Relaxed surfaces of TiHfZr2O8 (P-1)

Miller indices refer to the conventional cell with roughly a = 9.9 Å, b = 5.2 Å, c = 5.0 Å, alpha = 90.1°, beta = 90.1°, gamma = 90.1°. A slab's termination, or an adsorbate's site, needn't be the most stable one. Unless it was free, the lattice is the bulk crystal's, which may come from another functional.

A (211) slab (8 Hf, 64 O, 8 Ti and 16 Zr atoms), relaxed in r2SCAN:
96
Lattice="7.2249 0 0 -0.1671 12.2891 0 0 0 26.3453" pbc="T T F"
O 4.134 8.688 7.604
O 3.361 1.348 7.806
O 1.363 7.273 7.92
O 2.276 10.909 7.972
O 5.937 11.152 8.018
O 6.263 4.462 8.137
O 2.749 4.651 8.08
O 0.524 1.632 8.614
O 6.028 6.94 8.567
Ti 0.418 5.982 8.699
Zr 5.708 9.109 8.709
Hf 3.987 12.031 8.665
Zr 2.506 2.812 8.844
Hf 2.51 8.787 8.758
Zr 0.597 11.771 8.801
Zr 4.459 5.47 8.899
Ti 6.423 2.912 9.24
O 0.57 9.622 9.292
O 4.437 3.437 9.537
O 5.368 0.997 9.733
O 0.778 3.897 9.739
O 3.381 7.047 9.726
O 4.216 10.141 9.721
O 2.518 0.035 10.12
O 0.66 6.51 10.452
O 6.947 11.539 10.694
O 5.989 8.662 10.816
O 5.19 5.343 10.86
O 2.678 2.452 10.973
O 2.398 8.98 10.963
O 6.265 2.862 11.211
O 2.678 4.824 11.523
Hf 0.533 9.786 11.481
Ti 4.237 3.661 11.615
Zr 2.437 6.88 11.627
Zr 6.081 0.759 11.674
Zr 4.34 9.696 11.779
Ti 2.749 0.628 11.883
Zr 0.98 3.487 11.859
Hf 6.268 6.746 11.858
O 4.173 11.749 11.999
O 0.837 1.388 12.29
O 4.375 7.534 12.354
O 4.368 1.845 12.511
O 1.621 11.155 12.541
O 0.765 7.922 12.568
O -0.018 5.064 12.702
O 6.084 10.064 12.966
O 4.469 4.363 13.379
O 3.347 9.363 13.643
O 6.352 0.293 13.835
O 1.707 3.272 13.804
O 2.563 6.505 13.777
O 6.178 6.893 13.991
O 2.658 0.75 14.056
O 6.381 2.678 14.346
Ti 0.747 1.51 14.462
Hf 4.285 7.681 14.487
Zr 2.348 10.94 14.486
Zr 6.213 4.731 14.567
Zr 4.639 1.379 14.671
Zr 0.891 7.547 14.718
Ti 6.316 10.766 14.73
O 0.65 9.603 14.822
Hf 2.795 4.641 14.865
O 4.288 11.565 15.134
O 0.93 5.447 15.383
O 0.65 11.975 15.372
O 4.564 5.765 15.529
O 5.363 9.084 15.485
O 3.606 2.888 15.652
O 2.669 7.917 15.893
O 0.977 2.103 16.226
O 5.352 1.141 16.613
O 6.338 4.286 16.624
O -0.053 7.38 16.62
O 2.55 10.53 16.606
O 6.116 10.99 16.808
O 2.758 4.805 17.054
Ti 4.13 11.515 17.105
Zr 6.094 8.957 17.447
Zr 2.732 2.656 17.544
Zr 0.822 11.615 17.501
Zr 4.845 5.318 17.636
Hf 0.818 5.64 17.587
Ti 2.91 8.445 17.647
O 2.972 0.506 17.731
Hf 6.567 2.396 17.68
O 4.525 7.487 17.778
O 4.29 9.965 18.208
O 4.616 3.275 18.328
O 0.579 9.776 18.265
O 1.052 3.518 18.374
O 1.966 7.154 18.425
O 0.134 0.79 18.539
O 6.419 5.739 18.741

A (21-1) slab (8 Hf, 64 O, 8 Ti and 16 Zr atoms), relaxed in r2SCAN:
96
Lattice="7.1997 0 0 -0.339 12.1997 0 0 0 26.151" pbc="T T F"
O 2.217 2.791 7.635
O 4.484 4.97 7.578
O 6.13 2.665 7.791
O 7.029 6.046 7.759
O 4.913 12.194 7.785
O 2.197 9.051 7.868
O 5.91 8.748 7.98
O 2.454 6.599 8.301
O 0.548 12.007 8.354
Hf 0.654 7.735 8.526
Zr 0.714 1.971 8.606
Zr 2.74 4.508 8.561
Ti 5.944 4.916 8.613
Ti 4.873 1.58 8.657
Zr 3.983 7.917 8.73
Zr 5.954 10.709 8.704
Hf 2.127 10.8 8.955
O 0.587 3.991 9.338
O 4.074 9.972 9.299
O 3.36 0.49 9.552
O 4.135 3.344 9.565
O 5.186 6.476 9.622
O 0.476 9.703 9.574
O 6.184 1.347 9.909
O 0.67 7.092 10.407
O 1.526 2.128 10.597
O 2.446 5.022 10.672
O 3.231 8.03 10.681
O 5.776 11.052 10.793
O 6.083 4.546 10.961
O 2.221 10.726 11.027
Ti 0.734 3.831 11.304
O 5.87 8.641 11.381
Zr 2.682 0.689 11.532
Hf 4.162 9.806 11.54
Zr 4.077 3.977 11.573
Zr 6.125 6.613 11.553
Zr 0.316 9.913 11.725
Hf 6.017 0.716 11.829
Ti 2.237 6.776 11.811
O 4.342 1.947 11.896
O 0.423 12.063 12.171
O 4.077 6.08 12.261
O 4.041 11.718 12.443
O 6.988 2.566 12.492
O 0.596 5.651 12.454
O 1.476 8.448 12.562
O 2.353 3.566 12.72
O 4.141 9.131 13.431
O 5.019 4.249 13.589
O 2.453 0.979 13.708
O 5.899 7.046 13.698
O 6.706 10.132 13.66
O 2.418 6.617 13.89
O 6.072 0.635 13.98
Ti 4.258 5.921 14.34
O 2.153 10.75 14.255
Hf 0.477 11.982 14.322
Zr 6.178 2.784 14.426
Hf 2.332 2.892 14.611
Zr 0.369 6.084 14.598
Zr 2.418 8.72 14.578
Zr 3.813 12.009 14.619
O 0.625 4.056 14.77
Ti 5.761 8.866 14.847
O 4.273 1.971 15.124
O 0.412 8.151 15.19
O 0.719 1.645 15.358
O 3.264 4.668 15.47
O 4.048 7.675 15.479
O 4.969 10.569 15.554
O 5.825 5.605 15.744
O 0.311 11.35 16.242
O 1.309 6.222 16.529
O 3.474 0.008 16.599
O 6.018 2.994 16.577
O 2.36 9.353 16.586
O 5.908 8.706 16.814
O 2.42 2.725 16.852
Hf 4.368 1.897 17.196
Zr 0.54 1.988 17.447
Zr 2.512 4.781 17.421
Ti 0.551 7.781 17.538
Zr 5.781 10.726 17.545
Ti 1.622 11.117 17.494
Hf 5.84 4.962 17.625
Zr 3.755 8.189 17.59
O 5.946 0.69 17.797
O 4.04 6.098 17.85
O 0.585 3.949 18.171
O 4.298 3.646 18.283
O 1.581 0.503 18.366
O 6.666 6.652 18.392
O 0.364 10.032 18.36
O 4.278 9.907 18.516
O 2.011 7.728 18.573

A (-211) slab (8 Hf, 64 O, 8 Ti and 16 Zr atoms), relaxed in r2SCAN:
96
Lattice="7.2249 0 0 0.3014 12.1642 0 0 0 26.1235" pbc="T T F"
O 6.59 4.616 7.592
O 3.83 6.048 7.634
O 5.903 12.037 7.652
O 4.421 2.619 7.784
O 4.938 8.722 7.943
O 1.37 8.912 7.853
O 1.149 2.488 8.033
O 1.109 6.398 8.439
O 3.01 12.057 8.424
Zr 6.182 1.593 8.464
Zr 2.964 7.593 8.485
Ti 2.89 1.94 8.719
Ti 0.762 4.365 8.694
Zr 4.824 4.716 8.694
Hf 6.84 7.844 8.721
Hf 4.869 10.642 8.668
Zr 1.468 10.711 8.917
O 2.888 3.923 9.25
O 6.716 9.921 9.264
O 3.135 9.624 9.538
O 5.611 6.495 9.64
O 0.114 0.352 9.652
O 6.564 3.425 9.701
O 4.599 1.376 9.869
O 3.061 6.916 10.408
O 2.09 1.954 10.565
O 0.392 8.074 10.592
O 1.016 4.848 10.669
O 5.009 10.949 10.753
O 4.772 4.555 10.96
O 1.386 10.649 11.013
Zr 2.823 3.785 11.369
O 4.927 8.464 11.437
Hf 0.938 0.6 11.545
Ti 4.708 6.558 11.533
Zr 6.638 9.744 11.494
Ti 6.691 3.908 11.616
Hf 3.282 9.876 11.668
Zr 4.794 0.712 11.756
O 6.51 1.996 11.845
Zr 1.382 6.734 11.802
O 3.144 11.976 12.134
O 6.624 6.008 12.185
O 6.767 11.662 12.439
O 3.127 5.651 12.503
O 3.764 2.424 12.59
O 2.146 8.518 12.626
O 1.103 3.635 12.755
O 6.825 8.947 13.369
O 5.781 4.064 13.497
O 4.164 10.158 13.533
O 4.8 6.931 13.621
O 1.16 0.92 13.685
O 1.303 6.574 13.939
O 4.784 0.606 13.989
Zr 6.545 5.848 14.321
O 1.417 10.586 14.278
Zr 3.133 11.87 14.367
Hf 4.645 2.706 14.455
Ti 1.236 8.674 14.507
Zr 1.29 2.838 14.63
Ti 3.22 6.024 14.59
Hf 6.989 11.982 14.578
O 3.001 4.118 14.687
Zr 5.104 8.797 14.755
O 6.541 1.933 15.111
O 3.156 8.027 15.164
O 2.918 1.633 15.371
O 0.31 4.508 15.532
O 6.911 7.734 15.454
O 5.838 10.628 15.558
O 4.866 5.666 15.715
O 3.328 11.207 16.255
O 1.364 9.157 16.422
O 0.288 0.066 16.472
O 2.316 6.087 16.484
O 4.793 2.958 16.585
O 1.212 2.661 16.859
O 5.039 8.659 16.873
Zr 6.46 1.871 17.206
Hf 1.088 4.738 17.403
Zr 3.104 7.866 17.43
Ti 7.165 8.217 17.43
Ti 5.038 10.642 17.404
Hf 3.058 1.94 17.456
Zr 4.964 4.99 17.639
O 4.918 0.525 17.7
O 6.819 6.184 17.684
Zr 1.745 10.989 17.659
O 6.779 10.094 18.091
O 2.989 3.861 18.18
O 6.558 3.67 18.27
O 3.506 9.963 18.34
O 2.025 0.545 18.472
O 4.097 6.534 18.49
O 1.338 7.966 18.531

A (1-10) slab (6 Hf, 48 O, 6 Ti and 12 Zr atoms), relaxed in r2SCAN:
72
Lattice="5.0162 0 0 0.141 11.1486 0 0 0 27.9668" pbc="T T F"
O 2.017 7.801 7.286
O 0.184 2.342 7.519
Ti 1.102 0.91 8.13
Zr 3.338 6.582 8.081
O 5.111 10.513 8.086
O 2.434 4.768 8.235
O 2.495 10.438 8.224
O 4.91 5.185 8.384
O 2.791 1.633 8.658
Hf 3.877 3.366 8.718
Zr 1.332 8.906 8.828
O 4.465 7.936 9.073
Zr 3.814 10.947 9.663
O 0.442 1.041 9.846
O 2.181 7.016 9.776
Hf 1.217 5.211 9.966
O 2.55 3.621 10.441
O 5.013 3.559 10.473
O 2.602 9.423 10.623
O 0.129 9.526 10.754
O 4.438 6.078 10.972
Ti 3.947 7.939 11.039
O 3.143 1.006 11.296
Zr 1.35 2.091 11.356
Zr 3.768 4.366 12.1
O 1.838 5.314 12.061
Ti 1.395 9.642 12.34
O 0.69 0.306 12.437
O 0.149 8.027 12.598
O 2.665 7.882 12.687
O 0.068 2.799 12.898
O 2.588 2.766 13.029
O 3.215 10.263 13.201
Hf 3.813 1.002 13.267
Zr 1.361 6.477 13.648
O 4.388 5.515 13.687
Zr 3.883 8.629 14.319
O 0.856 9.592 14.28
Hf 1.29 2.956 14.7
O 2.029 4.843 14.766
O 2.514 1.192 14.937
O 0.019 1.159 15.069
O 2.579 7.225 15.28
O 5.095 7.08 15.368
O 4.413 3.652 15.53
Ti 3.849 5.465 15.627
O 3.406 9.793 15.906
Zr 1.476 10.74 15.867
Zr 3.753 1.867 16.611
O 1.96 2.952 16.67
Ti 1.297 7.168 16.928
O 0.806 9.029 16.995
O 0.099 5.581 17.213
O 2.642 5.684 17.344
O 2.553 0.337 17.526
O 0.09 0.399 17.494
Hf 4.027 9.896 18.001
O 4.661 2.918 18.121
O 3.063 8.09 18.191
Zr 1.43 4.16 18.304
O 0.779 7.171 18.894
Zr 3.912 6.2 19.139
Hf 1.226 0.592 19.249
O 2.312 2.325 19.309
O 0.334 9.922 19.583
O 2.75 4.669 19.743
O 2.81 10.339 19.732
Ti 4.001 3.049 19.837
O 0.133 4.593 19.881
Zr 1.906 8.525 19.885
O 4.919 1.616 20.447
O 3.227 7.306 20.68
